Relaxed surfaces of LiNiNbO4 (P4122)

Miller indices refer to the conventional cell with roughly a = 6.0 Å, c = 8.4 Å. A slab's termination, or an adsorbate's site, needn't be the most stable one. Unless it was free, the lattice is the bulk crystal's, which may come from another functional.

A (110) slab with OH added as an adsorbate (HLi8Nb8Ni8O33, net moment 1 μB), relaxed in r2SCAN with the first 29 atoms held:
58
Lattice="8.4165 0 0 0 8.5284 0 0 0 23.3084" pbc="T T F"
Li 8.165 1.547 6.778
O 1.935 1.332 7.112
O 4.016 3.051 7.111
O 6.47 5.406 7.106
O 0.092 3.352 7.237
O 1.891 5.118 7.224
O 8.361 7.294 7.173
O 6.305 0.928 7.306
Ni 4.048 1.092 7.277
Ni 6.354 7.402 7.316
O 4.288 7.639 7.313
Nb 2.202 3.175 7.512
Nb 8.294 5.44 7.49
Li 5.253 4.242 8.077
Li 1.105 8.457 8.285
Nb 4.164 7.308 9.149
Nb 6.293 1.192 9.185
O 4.309 0.944 9.289
O 0.021 5.278 9.349
O 6.141 7.587 9.336
O 6.329 3.077 9.381
Ni 8.384 3.203 9.371
O 2.028 3.273 9.372
Ni 2.069 5.333 9.382
O 4.127 5.43 9.368
O 8.257 1.099 9.453
O 2.215 7.42 9.476
Li 3.129 2.045 10.399
Li 7.337 6.484 10.409
O 6.42 1.102 11.332
O 8.333 3.075 11.435
Ni 6.284 3.2 11.428
Ni 4.169 5.336 11.431
O 6.219 5.281 11.428
O 2.126 5.447 11.418
O 4.044 7.433 11.352
O 1.943 0.946 11.473
O 4.241 3.253 11.459
O 0.124 7.595 11.51
Nb 8.374 1.182 11.638
Nb 2.062 7.331 11.623
Li 5.306 0.062 12.548
Li 1.05 4.281 12.661
Nb 4.079 3.111 13.316
Nb 6.408 5.382 13.281
O 0.083 0.848 13.482
Ni 2.155 1.121 13.491
O 2.111 7.603 13.515
O 6.12 3.453 13.585
O 4.289 5.179 13.556
O 8.257 5.561 13.564
O 4.164 1.261 13.656
O 2.251 3.123 13.665
O 6.125 7.175 13.816
Ni 8.368 7.458 13.914
Li 3.916 6.946 14.105
O 0.039 7.578 15.699
H 7.558 7.703 16.038
